Relaxed surfaces of GeZr3O8 (I-42m)

Miller indices refer to the conventional cell with roughly a = 5.0 Å, c = 10.5 Å. A slab's termination, or an adsorbate's site, needn't be the most stable one. Unless it was free, the lattice is the bulk crystal's, which may come from another functional.

A (111) slab (7 Ge, 56 O and 21 Zr atoms), relaxed in r2SCAN with the first 31 atoms held:
84
Lattice="7.0922 0 0 -3.5461 11.0765 0 0 0 26.8815" pbc="T T F"
O 3.546 5.368 11.208
O 1.391 0.453 11.694
O 5.702 0.453 11.694
O 0 5.201 11.702
O 3.546 7.907 11.938
Zr -1.773 6.888 11.997
Zr 1.773 6.888 11.997
O 1.512 2.954 12.539
O 5.58 2.954 12.539
O 0 7.662 12.663
Ge 0 3.835 12.837
Zr 3.546 3.835 12.837
O 0 10.339 12.888
O 2.155 5.424 13.374
O 4.937 5.424 13.374
O 3.546 10.172 13.382
O 3.546 1.801 13.618
Zr 1.773 0.782 13.677
Zr 5.319 0.782 13.677
O -2.034 7.924 14.219
O 2.034 7.924 14.219
O 0 1.557 14.342
Zr 0 8.806 14.517
Ge 3.546 8.806 14.517
O 0 4.233 14.568
O 3.546 4.066 15.062
O -1.391 10.395 15.054
O 1.391 10.395 15.054
O 0 6.772 15.297
Zr -1.773 5.753 15.357
Zr 1.773 5.753 15.357
O 1.977 9.73 7.321
O -2.089 9.805 7.469
O 0.272 6.215 7.839
Ge 3.432 10.261 8.117
Zr -0.021 10.967 8.059
O 4.946 1.241 8.235
O 2.164 1.287 8.272
O 3.587 6.397 8.355
Zr 1.614 7.573 8.374
O -0.021 8.824 8.558
Zr -1.834 7.941 8.772
O 2.044 4.092 9.235
O 5.116 4.075 9.212
O 3.44 8.782 9.26
O -0.053 0.244 9.516
Zr 0.053 4.923 9.519
Ge 3.588 4.942 9.453
O -1.346 6.517 10.033
O 1.385 6.574 10.047
O 3.548 0.094 10.084
Zr 1.818 1.875 10.143
Zr 5.316 1.879 10.101
O 0.022 2.864 10.075
O -1.534 8.991 10.787
O 3.568 2.612 10.904
O 1.523 9.014 11.004
Ge -0.005 9.824 11.223
Zr 3.48 9.967 11.251
O 2.085 1.847 16.038
O 5.072 1.825 16.106
O 3.426 6.518 16.186
O 3.584 9.182 16.25
Zr 0.049 2.651 16.407
Ge 3.58 2.775 16.356
O 0.075 9.013 16.645
O 5.692 4.289 16.745
O 1.304 4.466 16.743
Zr -1.666 10.697 17.049
Zr 1.778 10.683 17.07
O 0.063 0.6 17.178
O -1.644 6.663 17.516
O 3.568 0.281 17.791
Ge -0.365 7.843 17.874
Zr 3.403 7.774 17.948
O 3.495 3.467 18.012
O 1.12 6.909 18.104
O 0.439 2.943 18.401
O -1.74 8.931 18.465
O 2.34 9.325 18.474
Zr 5.025 4.857 18.566
Zr 1.36 4.668 18.694
O 3.36 5.939 19.08
O -0.408 5.13 19.59

A (103) slab (4 Ge, 32 O and 12 Zr atoms), relaxed in r2SCAN with the first 18 atoms held:
48
Lattice="5.015 0 0 -2.5075 9.1715 0 0 0 26.1237" pbc="T T F"
O 1.524 8.213 11.024
O 3.491 2.18 11.142
Zr 2.507 0.389 11.238
O 1.069 5.658 11.895
O 1.069 2.234 12.014
Zr 2.507 3.946 11.955
Zr 2.507 7.504 12.672
O -1.524 5.712 12.768
O -0.983 8.852 12.886
O 3.946 0.48 13.238
Ge 0 1.89 13.389
O 3.946 3.299 13.541
O 1.524 4.099 13.893
O 0.983 7.239 14.011
Zr 0 5.447 14.107
O 1.069 1.545 14.764
Zr 0 9.005 14.824
O -1.438 7.293 14.883
O -1.402 8.806 7.445
O 1.565 2.564 7.848
O 3.269 6.269 8.037
Ge 2.026 0.92 8.114
O 4.092 3.331 8.167
Zr 2.566 4.506 8.494
O 3.574 0.484 8.837
Zr 2.547 7.883 8.978
O 1.084 6.285 9.117
Zr -0.048 2.572 9.71
O 1.077 0.755 9.766
O 1.474 3.846 10.102
O -1.127 4.667 10.347
Ge 0.04 6.028 10.489
O -1.063 7.438 10.591
Zr 2.461 3.311 15.548
O 3.509 1.527 15.712
O -1.018 4.698 15.714
O 1.445 5.453 16.047
Ge 2.551 6.826 16.246
O 1.321 8.12 16.426
O 1.469 0.049 16.955
O 1.21 3.058 17.077
Zr -0.164 1.435 17.249
Zr -0.014 4.786 17.567
O -1.376 6.568 17.578
O 3.916 3.176 17.955
Zr 0.21 8.096 18.171
O 3.997 0.343 18.705
O 0.796 6.272 18.713

A (107) slab (8 Ge, 64 O and 24 Zr atoms), relaxed in r2SCAN with the first 42 atoms held:
96
Lattice="5.015 0 0 -2.5075 18.3198 0 0 0 27.9049" pbc="T T F"
Zr 0 10.964 11.561
O 3.946 4.296 11.787
O 3.491 6.83 11.809
Zr 2.507 0.603 11.92
O 0.983 12.695 12.031
O 1.438 15.229 12.053
Zr 2.507 8.562 12.279
O 1.069 2.247 12.4
O 1.524 4.946 12.372
Ge 2.507 16.52 12.638
O -0.983 9.775 12.904
O -1.438 12.473 12.877
Zr 0 6.159 12.997
O 3.491 2.025 13.245
O 1.438 17.811 13.223
Zr 0 14.118 13.356
O 0.983 7.89 13.467
O 1.438 10.424 13.489
Zr 2.507 3.757 13.715
O 1.524 0.141 13.808
O -1.438 15.762 13.836
Ge 2.507 11.715 14.074
O 4.032 4.97 14.34
O 3.577 7.668 14.313
Zr 0 1.354 14.433
O 1.438 13.006 14.66
O 0.983 15.54 14.681
Zr 0 9.313 14.793
O 0.983 3.086 14.904
O 1.438 5.619 14.925
O -0.983 13.656 15.245
Zr 0 17.272 15.152
O -1.438 10.957 15.272
Ge 2.507 6.91 15.511
O 3.577 2.863 15.749
O 4.032 0.165 15.777
Zr 2.507 14.869 15.87
O 1.438 8.201 16.096
O 0.983 10.735 16.118
Zr 0 4.508 16.229
O -1.524 16.6 16.34
O 1.438 0.815 16.362
O 1.391 3.085 7.47
O 3.981 0.839 8.08
Zr 0.401 4.6 8.285
O 1.757 5.893 8.625
O 1.163 8.826 8.561
Zr 2.701 2.201 8.73
O -1.315 16.656 8.835
O 3.654 3.943 9.076
O -0.76 6.435 9.165
Zr 2.383 10.304 9.294
O 1.374 14.62 9.448
Zr -2.457 18.156 9.44
O 1.231 11.807 9.52
Ge 0.169 7.85 9.643
O 1.56 1.074 9.976
O 1.157 3.785 10.058
Zr -0.05 15.812 10.14
O -1.018 9.092 10.245
O -1.386 11.745 10.272
Zr 2.644 5.522 10.405
O 3.978 1.738 10.633
O 1.005 17.506 10.57
Zr 2.303 13.376 10.692
O 1.189 7.168 10.941
O 1.556 9.782 11.027
Ge 0.018 3.033 11.237
O -1.045 14.517 11.311
O -1.428 17.29 11.461
Zr -0.069 12.373 16.513
O 3.545 6.15 16.72
O -1.039 8.791 16.683
Ge 2.611 2.084 17.026
O 1.315 13.756 17.1
O 0.978 16.505 17.312
Zr 2.383 9.812 17.406
O 1.601 3.419 17.571
O 0.979 5.992 17.627
Zr 2.464 18.069 17.6
O 3.291 11.825 17.749
O -1.383 14.54 17.944
O 4.139 4.04 18.008
O 3.651 1.177 18.143
Zr -0.143 7.641 18.138
Zr 2.682 5.178 18.445
Ge -0.242 15.85 18.463
O 1.326 8.814 18.683
O 0.712 11.901 18.769
Zr 2.065 13.535 19.01
O -1.297 17.161 18.953
O -1.264 9.696 19.189
Ge -0.871 11.355 19.34
O 3.671 6.625 19.364
O 0.824 14.978 19.591
O 3.292 12.523 20.307

A (213) slab (6 Ge, 48 O and 18 Zr atoms), relaxed in r2SCAN with the first 27 atoms held:
72
Lattice="6.3327 0 0 1.9857 11.0366 0 0 0 26.2002" pbc="T T F"
O 1.751 9.247 11.148
Zr 2.361 1.854 11.276
O 1.59 3.953 11.315
O 6.526 1.797 11.481
O 3.979 5.467 11.515
Zr 5.528 3.563 11.748
O 3.751 0.263 11.811
O 4.271 9 12.042
O 1.59 6.868 12.12
Ge 2.361 5.272 12.22
O 3.751 2.944 12.551
Zr 5.528 6.981 12.692
O 6.098 5.047 13.036
Zr 2.361 8.69 13.164
O 7.923 10.79 13.203
O 1.993 1.267 13.403
O 6.526 8.634 13.369
Zr 5.528 10.399 13.636
O 3.751 7.1 13.699
O 2.286 4.8 13.93
O 5.937 2.668 14.008
Ge 0.376 1.072 14.108
O 3.751 9.781 14.439
Zr 3.542 2.781 14.58
O 4.112 0.846 14.924
Zr 6.708 4.49 15.052
O 5.937 6.589 15.091
O 4.116 10.324 7.465
O 3.511 1.381 7.553
O 6.126 2.72 7.764
O 7.154 8.608 7.837
Zr 6.077 10.272 7.812
Zr 1.24 0.948 8.181
O 6.078 5.908 8.186
O 3.585 4.216 8.328
Ge 4.428 2.658 8.391
O 5.743 0.202 8.706
Zr 1.049 4.418 8.883
O 1.783 2.45 9.339
O 2.164 6.015 9.37
Zr 4.431 5.964 9.36
O 3.496 8.065 9.429
Zr 7.531 7.797 9.624
O 5.821 9.771 9.738
O 5.71 4.349 9.974
O 4.303 2.092 10.117
O 1.554 0.029 10.156
Ge 4.179 9.387 10.34
O 5.798 7.137 10.603
Zr 5.497 0.159 10.828
O 1.982 8.007 15.283
O 4.482 4.449 15.494
O 1.731 2.874 15.617
Zr 3.573 6.473 15.574
O 0.375 0.592 15.795
O 5.989 9.455 15.942
O 1.91 5.414 16.222
Ge 6.74 7.862 16.174
Zr 3.506 9.686 16.527
O 4.089 7.808 16.877
Zr 4.854 0.248 16.97
O 3.926 2.397 16.984
O 6.284 4.181 17.228
Ge 4.549 3.968 17.314
O 2.623 0.155 17.493
Zr 1.484 1.921 17.495
O 1.778 9.781 17.469
O 6.964 7.083 17.745
Zr 1.617 5.304 18.134
O 3.729 5.285 18.067
O 6.07 1.352 18.167
O 1.862 3.418 18.751

A (211) slab (5 Ge, 40 O and 15 Zr atoms), relaxed in r2SCAN with the first 24 atoms held:
60
Lattice="6.3327 0 0 0.3756 9.5006 0 0 0 27.0176" pbc="T T F"
Zr 1.181 2.064 11.45
O 5.118 2.45 11.886
O 2.544 7.979 11.919
Zr 0.376 8.177 11.998
O 4.798 9.257 12.433
Zr 5.528 4.79 12.547
O 3.132 5.37 12.499
O 0.972 3.776 12.551
O 0.611 0.617 12.779
O 5.319 6.787 12.938
Ge 4.347 1.402 13.095
O 2.729 2.081 13.368
Zr 3.542 7.515 13.643
O 4.529 3.93 14.112
O 1.147 7.901 14.08
Zr 2.361 4.128 14.191
O 0.451 5.208 14.626
Zr 1.181 0.74 14.74
O 5.118 1.321 14.692
O 3.333 9.227 14.744
O 2.972 6.068 14.972
O 0.972 2.738 15.131
Ge 0.376 6.853 15.288
O 5.091 7.532 15.561
O 6.238 7.52 8.122
O 2.14 9.17 8.281
Ge 0.395 9.147 8.678
O 4.865 0.631 8.761
Zr 5.401 6.328 9.494
O 3.258 6.433 9.613
O 0.156 2.416 9.791
Zr 4.517 2.478 9.948
Zr 3.161 8.787 10.046
O 2.588 3.691 10.309
O 1.013 9.252 10.389
O 5.062 4.56 10.479
O 5.121 7.914 10.486
O 2.958 1.206 10.64
Ge 2.454 5.367 10.824
O 0.789 6.139 10.921
Zr 5.552 3.521 15.863
Zr 4.299 0.108 16.32
O 3.22 3.851 16.273
O 0.499 9.36 16.402
O 2.48 1.17 16.836
O 1.31 6.818 16.777
Zr 3.52 6.217 16.958
O 5.075 1.993 17.093
O 5.374 5.213 17.134
Ge 2.57 2.806 17.584
O 3.536 8.244 17.602
O 0.893 3.42 17.716
Zr 1.521 8.877 18.097
O 2.644 5.455 18.531
Zr 0.652 5.58 18.616
Zr 5.64 2.57 19.027
O 3.553 2.658 19.021
O 0.423 0.921 19.158
O 0.612 7.511 19.168
O 6.115 4.296 19.869
